Relaxed crystal structures

SrMg9Ag3 (C2/m), relaxed in r2SCAN:
{"group": "C2/m", "cell": {"a": 5.665, "b": 14.397, "c": 7.517, "beta": 109.97}, "sites": [["Sr", "2a", 0, 0, 0], ["Mg", "2c", 0, 0, 0.5], ["Mg", "8j", 0.097, 0.3878, 0.2175], ["Mg", "8j", 0.1635, 0.1789, 0.343], ["Ag", "2d", 0, 0.5, 0.5], ["Ag", "4e", 0.25, 0.25, 0]]}

Mg2AgIn (P4/mmm), relaxed in r2SCAN:
{"group": "P4/mmm", "cell": {"a": 3.322, "c": 7.341}, "sites": [["Mg", "2g", 0, 0, 0.2207], ["Ag", "1c", 0.5, 0.5, 0], ["In", "1d", 0.5, 0.5, 0.5]]}

YMg10Ag2 (Fmmm), relaxed in r2SCAN:
{"group": "Fmmm", "cell": {"a": 5.722, "b": 14.111, "c": 14.13}, "sites": [["Y", "4a", 0, 0, 0], ["Mg", "8d", 0.25, 0, 0.25], ["Mg", "16m", 0, 0.1099, 0.3975], ["Mg", "16m", 0, 0.1791, 0.1666], ["Ag", "8e", 0.25, 0.25, 0]]}

LaMg6Ag4 (P-6m2), relaxed in r2SCAN:
{"group": "P-6m2", "cell": {"a": 7.909, "c": 4.37}, "sites": [["La", "1a", 0, 0, 0], ["Mg", "3j", 0.533, 0.467, 0], ["Mg", "3k", 0.2015, 0.7985, 0.5], ["Ag", "1c", "1/3", "2/3", 0], ["Ag", "3k", 0.7969, 0.2031, 0.5]]}
